Relaxed surfaces of WIr3 (P63/mmc)

Miller indices refer to the conventional cell with roughly a = 5.5 Å, c = 4.4 Å. A slab's termination, or an adsorbate's site, needn't be the most stable one. Unless it was free, the lattice is the bulk crystal's, which may come from another functional.

A (0001) slab with N added as an adsorbate (36 Ir, 1 N and 12 W atoms), relaxed in RPBE with the first 24 atoms held:
49
Lattice="0 9.64 0 -8.3485 4.82 0 0 0 21.4021" pbc="T T F"
Ir -1.443 0.833 6.16
W -5.566 3.213 6.22
Ir -2.783 3.154 6.16
W 0 3.213 6.22
Ir -6.905 5.653 6.16
Ir -4.226 5.653 6.16
Ir -1.34 5.653 6.16
Ir -5.566 7.974 6.16
W -2.783 8.033 6.22
Ir 0 7.974 6.16
Ir -7.009 10.473 6.16
Ir -4.122 10.473 6.16
W -2.783 1.607 8.304
Ir 0 1.587 8.335
Ir -6.974 4.027 8.335
Ir -4.157 4.027 8.335
Ir -1.409 4.027 8.335
W -5.566 6.427 8.304
Ir -2.783 6.407 8.335
W 0 6.427 8.304
Ir -6.94 8.847 8.335
Ir -4.192 8.847 8.335
Ir -1.374 8.847 8.335
Ir -5.566 11.227 8.335
Ir -1.412 0.815 10.532
W -5.552 3.205 10.603
Ir -2.782 3.228 10.562
W -0.004 3.199 10.61
Ir -6.991 5.625 10.595
Ir -4.171 5.615 10.56
Ir -1.418 5.605 10.556
W -2.773 8.044 10.61
Ir -5.563 8.065 10.556
Ir -0.018 8.062 10.595
Ir -6.948 10.445 10.56
Ir -4.186 10.436 10.562
Ir -6.864 3.963 12.732
Ir -4.205 3.989 12.748
Ir -1.318 4.062 12.726
W -5.572 6.434 12.696
W -0.01 6.429 12.696
Ir -2.753 6.475 12.726
Ir -6.984 8.787 12.726
Ir -4.177 8.751 12.726
Ir -5.557 11.288 12.748
W -2.867 1.655 12.76
Ir -8.267 6.465 12.809
Ir -1.384 8.747 12.809
N -1.473 0.851 13.829

A (0001) slab with N added as an adsorbate (36 Ir, 1 N and 12 W atoms), relaxed in RPBE with the first 24 atoms held:
49
Lattice="0 9.64 0 -8.3485 4.82 0 0 0 21.4021" pbc="T T F"
Ir -1.443 0.833 6.16
W -5.566 3.213 6.22
Ir -2.783 3.154 6.16
W 0 3.213 6.22
Ir -6.905 5.653 6.16
Ir -4.226 5.653 6.16
Ir -1.34 5.653 6.16
Ir -5.566 7.974 6.16
W -2.783 8.033 6.22
Ir 0 7.974 6.16
Ir -7.009 10.473 6.16
Ir -4.122 10.473 6.16
W -2.783 1.607 8.304
Ir 0 1.587 8.335
Ir -6.974 4.027 8.335
Ir -4.157 4.027 8.335
Ir -1.409 4.027 8.335
W -5.566 6.427 8.304
Ir -2.783 6.407 8.335
W 0 6.427 8.304
Ir -6.94 8.847 8.335
Ir -4.192 8.847 8.335
Ir -1.374 8.847 8.335
Ir -5.566 11.227 8.335
Ir -4.205 10.425 10.519
Ir -1.395 0.805 10.567
W -5.554 3.212 10.598
Ir -2.783 3.21 10.567
Ir -6.988 5.622 10.579
Ir -4.158 5.611 10.565
Ir -1.408 5.597 10.579
W -8.33 8.044 10.61
Ir -5.557 8.048 10.563
W -2.778 8.044 10.598
Ir -0.002 8.053 10.565
Ir -6.941 10.443 10.563
Ir -6.909 3.989 12.728
Ir -4.257 4.026 12.736
W -5.599 6.423 12.692
W -0.02 6.4 12.692
Ir -2.783 6.482 12.728
Ir -4.113 8.816 12.735
Ir -1.425 8.76 12.736
Ir -6.93 8.853 12.738
Ir -5.553 11.31 12.735
Ir -1.3 4.06 12.79
Ir -8.265 6.484 12.79
W -2.806 11.233 12.817
N -1.484 2.356 13.961

A (0001) slab (18 Ir and 6 W atoms), relaxed in r2SCAN:
24
Lattice="5.5079 0 0 -2.754 4.77 0 0 0 25.7332" pbc="T T F"
Ir 1.426 0.823 7.411
Ir 4.082 0.823 7.411
Ir 2.754 3.124 7.411
W 0 3.18 7.475
W 2.754 1.59 9.514
Ir 0 1.569 9.571
Ir -1.396 3.986 9.571
Ir 1.396 3.986 9.571
Ir 1.374 0.793 11.772
Ir 4.134 0.793 11.772
W 0 3.18 11.753
Ir 2.754 3.183 11.772
Ir 0 1.587 13.961
W 2.754 1.59 13.98
Ir -1.38 3.977 13.961
Ir 1.38 3.977 13.961
Ir 1.358 0.784 16.162
Ir 4.149 0.784 16.162
W 0 3.18 16.219
Ir 2.754 3.201 16.162
Ir 0 1.646 18.322
W 2.754 1.59 18.258
Ir -1.328 3.947 18.322
Ir 1.328 3.947 18.322

A (10-10) slab (18 Ir and 6 W atoms), relaxed in r2SCAN:
24
Lattice="4.3973 0 0 0 5.5079 0 0 0 27.463" pbc="T T F"
Ir 3.298 1.354 7.486
Ir 3.298 4.154 7.486
Ir 1.099 0 8.1
W 1.099 2.754 8.182
W 3.298 0 9.686
Ir 3.298 2.754 9.827
Ir 1.099 1.37 10.547
Ir 1.099 4.138 10.547
Ir 3.298 1.372 12.148
Ir 3.298 4.136 12.148
Ir 1.099 2.754 12.916
W 1.099 0 12.959
Ir 3.298 0 14.547
W 3.298 2.754 14.504
Ir 1.099 1.382 15.315
Ir 1.099 4.126 15.315
Ir 3.298 1.384 16.916
Ir 3.298 4.124 16.916
Ir 1.099 0 17.636
W 1.099 2.754 17.777
W 3.298 0 19.281
Ir 3.298 2.754 19.363
Ir 1.099 1.4 19.977
Ir 1.099 4.108 19.977

A (20-21) slab (30 Ir and 10 W atoms), relaxed in r2SCAN:
40
Lattice="5.5079 0 0 2.754 10.0049 0 0 0 23.4805" pbc="T T F"
W 2.754 0.225 7.492
Ir 5.508 0.184 7.463
Ir 4.131 5.257 7.473
Ir 6.885 5.257 7.473
Ir 1.364 2.48 7.738
Ir 4.144 2.48 7.738
W 2.754 7.486 7.75
Ir 5.508 7.55 7.767
W 2.754 4.069 9.352
Ir 5.508 4.092 9.482
Ir 4.133 9.07 9.476
Ir 6.883 9.07 9.476
W 5.508 1.405 9.745
Ir 2.754 1.356 9.828
Ir 4.147 6.406 9.837
Ir 6.869 6.406 9.837
Ir 1.374 2.936 11.555
Ir 4.134 2.936 11.555
Ir 5.508 7.926 11.578
W 2.754 7.954 11.568
Ir 1.374 0.247 11.926
Ir 4.134 0.247 11.926
W 5.508 5.233 11.912
Ir 2.754 5.261 11.903
Ir 4.115 6.781 13.644
Ir 6.901 6.781 13.644
Ir 2.754 1.826 13.652
W 5.508 1.777 13.735
Ir 1.379 4.117 14.005
Ir 4.129 4.117 14.005
Ir 2.754 9.096 13.998
W 5.508 9.118 14.129
Ir 1.364 0.703 15.742
Ir 4.144 0.703 15.742
Ir 2.754 5.637 15.714
W 5.508 5.701 15.73
W 2.754 2.957 15.988
Ir 5.508 2.998 16.017
Ir 4.131 7.93 16.008
Ir 6.885 7.93 16.008

A (10-13) slab (48 Ir and 16 W atoms), relaxed in r2SCAN:
64
Lattice="5.5079 0 0 2.754 14.9704 0 0 0 25.717" pbc="T T F"
Ir 2.754 13.642 7.475
W 5.508 13.661 7.582
Ir 1.357 4.629 7.934
Ir 4.151 4.629 7.934
Ir 4.081 11.487 8.132
Ir 6.935 11.487 8.132
Ir 5.508 2.515 8.564
W 2.754 2.592 8.629
W 2.754 9.223 8.891
Ir 5.508 9.204 8.853
Ir 1.371 0.243 9.137
Ir 4.137 0.243 9.137
Ir 1.372 6.998 9.458
Ir 4.136 6.998 9.458
W 2.754 12.898 9.906
Ir 5.508 12.874 9.96
W 5.508 4.677 10.11
Ir 2.754 4.723 10.153
Ir 4.148 10.628 10.678
Ir 6.868 10.627 10.678
Ir 1.373 2.345 10.881
Ir 4.135 2.345 10.881
Ir 2.754 8.302 11.346
W 5.508 8.319 11.297
W 2.754 0.1 11.525
Ir 5.508 0.108 11.589
Ir 1.383 6.06 12.045
Ir 4.125 6.06 12.045
Ir 4.13 12.787 12.283
Ir 6.886 12.787 12.283
W 2.754 3.791 12.724
Ir 5.508 3.795 12.725
W 2.754 10.494 12.993
Ir 5.508 10.491 12.992
Ir 1.378 1.499 13.434
Ir 4.13 1.499 13.434
Ir 4.125 8.226 13.672
Ir 6.891 8.226 13.672
Ir 5.508 14.178 14.128
W 2.754 14.186 14.192
Ir 2.754 5.984 14.371
W 5.508 5.967 14.42
Ir 4.134 11.941 14.836
Ir 6.881 11.941 14.836
Ir 1.36 3.658 15.039
Ir 4.148 3.658 15.039
Ir 2.754 9.563 15.564
W 5.508 9.609 15.607
W 2.754 1.388 15.811
Ir 5.508 1.412 15.757
Ir 1.372 7.287 16.259
Ir 4.136 7.287 16.259
Ir 4.137 14.042 16.58
Ir 6.879 14.042 16.58
W 2.754 5.063 16.826
Ir 5.508 5.082 16.864
W 2.754 11.693 17.088
Ir 5.508 11.771 17.153
Ir 1.427 2.798 17.585
Ir 4.081 2.798 17.585
Ir 4.151 9.657 17.783
Ir 6.865 9.657 17.783
W 5.508 0.625 18.135
Ir 2.754 0.644 18.242
